Relaxed structures from a DFT study of the N vacancy at the I2 stacking fault on (0001) in InN (P63mc)

They can include metastable forms and reference structures, such as a clean host or a free molecule. Learned potentials proposed many of the starting structures, and made any amorphous part.

A guest at one site (In96N95, charge +1), relaxed in r2SCAN:
191
Lattice="10.6427 -6.1446 0 0 12.2892 0 -1.7738 -1.0241 22.9259" pbc="T T T"
N 5.318 -3.069 2.144
N 8.867 -3.07 2.145
N 0.014 0.009 2.127
N 3.534 0.009 2.127
N 7.091 0.002 2.144
N 1.774 3.057 2.127
N 5.324 3.074 2.145
N 8.872 3.076 2.144
N 0.001 6.141 2.144
N 3.547 6.141 2.144
N 7.099 6.147 2.144
N 1.774 9.215 2.145
In 8.868 -5.116 2.843
In 3.545 -2.05 2.843
In 7.093 -2.046 2.848
In 5.322 1.029 2.843
In 8.869 1.025 2.845
In -0.004 4.096 2.843
In 3.551 4.096 2.843
In 7.098 4.099 2.848
In 1.774 7.166 2.848
In 5.321 7.17 2.845
In 0.003 10.239 2.843
In 1.774 1.025 2.873
N 8.872 -5.122 5.004
N 3.547 -2.044 5.004
N 7.095 -2.048 5.01
N 1.774 1.024 5.023
N 5.318 1.022 5.004
N 8.869 1.024 5.008
N 0.003 4.094 5.004
N 3.544 4.094 5.004
N 7.095 4.096 5.01
N 1.774 7.169 5.01
N 5.321 7.169 5.008
N 0 10.245 5.004
In 5.32 -3.072 5.709
In 8.87 -3.073 5.709
In -0.003 -0.001 5.719
In 3.55 -0.001 5.719
In 7.095 0.001 5.709
In 1.774 3.075 5.719
In 5.32 3.072 5.708
In 8.87 3.072 5.709
In 0 6.144 5.709
In 3.548 6.144 5.709
In 7.096 6.145 5.709
In 1.774 9.218 5.709
N 5.32 -3.072 7.873
N 8.869 -3.073 7.873
N 0 0 7.88
N 3.548 0 7.88
N 7.094 0.001 7.874
N 1.774 3.072 7.88
N 5.321 3.072 7.873
N 8.87 3.072 7.873
N 0 6.143 7.873
N 3.548 6.143 7.874
N 7.096 6.145 7.873
N 1.774 9.217 7.873
In 8.868 -5.12 8.578
In 3.547 -2.05 8.577
In 7.094 -2.048 8.574
In 1.774 1.024 8.58
In 5.322 1.025 8.578
In 8.869 1.024 8.574
In -0.001 4.096 8.577
In 3.549 4.096 8.578
In 7.096 4.096 8.573
In 1.773 7.168 8.574
In 5.321 7.169 8.574
In 0 10.239 8.578
N 3.547 -2.049 10.75
N 7.094 -2.048 10.747
N 8.869 1.024 10.748
N -0.001 4.096 10.75
N 7.095 4.097 10.747
N 1.773 7.168 10.747
N 5.321 7.169 10.748
N 8.868 -5.12 10.75
N 1.774 1.024 10.752
N 5.321 1.025 10.75
N 3.548 4.096 10.75
N 0 10.24 10.75
In 7.094 -4.096 11.452
In 1.773 -1.025 11.453
In 5.321 -1.024 11.451
In 8.868 -1.024 11.451
In -0.001 2.048 11.453
In 3.547 2.048 11.454
In 7.096 2.049 11.451
In 1.774 5.12 11.451
In 5.322 5.121 11.451
In 8.868 5.12 11.451
In 0 8.192 11.452
In 3.547 8.192 11.451
N 7.095 -4.096 13.629
N 1.773 -1.024 13.63
N 5.32 -1.023 13.628
N 8.868 -1.025 13.627
N -0.001 2.048 13.63
N 3.547 2.048 13.63
N 7.096 2.049 13.627
N 1.774 5.12 13.628
N 5.322 5.122 13.627
N 8.869 5.121 13.629
N 0 8.194 13.629
N 3.546 8.193 13.627
In 5.32 -3.072 14.321
In 8.869 -3.072 14.324
In -0.001 0 14.322
In 3.547 0 14.324
In 7.095 0.001 14.321
In 1.773 3.073 14.325
In 5.322 3.073 14.321
In 8.869 3.074 14.324
In -0.001 6.144 14.321
In 3.547 6.145 14.321
In 7.095 6.145 14.324
In 1.773 9.218 14.324
N 5.321 -3.071 16.493
N 8.871 -3.073 16.5
N 0 0.001 16.499
N 3.544 0 16.5
N 7.095 0.001 16.493
N 1.771 3.072 16.5
N 5.321 3.074 16.493
N 8.869 3.077 16.5
N 0 6.145 16.493
N 3.547 6.146 16.493
N 7.098 6.144 16.5
N 1.773 9.221 16.5
In 7.093 -4.094 17.179
In 1.771 -1.022 17.181
In 5.322 -1.023 17.179
In 8.869 -1.022 17.179
In 0 2.046 17.181
In 7.094 2.049 17.179
In 3.549 2.05 17.179
In 1.774 5.123 17.179
In 5.32 5.121 17.179
In 8.871 5.123 17.181
In 0 8.192 17.179
In 3.548 8.193 17.179
N 7.093 -4.094 19.352
N 1.764 -1.016 19.374
N 5.319 -1.021 19.353
N 8.869 -1.025 19.353
N 0 2.038 19.374
N 3.55 2.051 19.352
N 7.098 2.051 19.353
N 1.774 5.12 19.353
N 5.324 5.123 19.353
N 8.88 5.128 19.374
N 0 8.192 19.352
N 3.546 8.196 19.353
In 5.319 -3.069 20.039
In 8.861 -3.069 20.037
In 0 0.002 20.047
In 3.553 0.007 20.037
In 7.095 0.002 20.039
In 1.782 3.076 20.037
In 5.324 3.075 20.039
In 8.871 3.066 20.037
In 0 6.143 20.039
In 3.548 6.146 20.039
In 7.09 6.152 20.037
In 1.772 9.211 20.037
N 5.32 -3.07 22.209
N 8.88 -3.091 22.21
N 3.524 0.003 22.21
N 7.095 0.001 22.211
N 1.764 3.053 22.21
N 5.323 3.075 22.209
N 8.882 3.093 22.21
N 0 6.144 22.209
N 3.548 6.147 22.211
N 7.119 6.147 22.21
N 1.762 9.238 22.21
In 3.547 -4.091 22.908
In 7.09 -4.091 22.911
In -1.761 -1.015 22.901
In 1.76 -1.014 22.901
In 5.318 -1.024 22.908
In 0.001 2.035 22.901
In 3.554 2.053 22.911
In 7.096 2.053 22.908
In -1.771 5.12 22.908
In 1.771 5.12 22.908
In 5.325 5.121 22.908
In 0 8.188 22.911
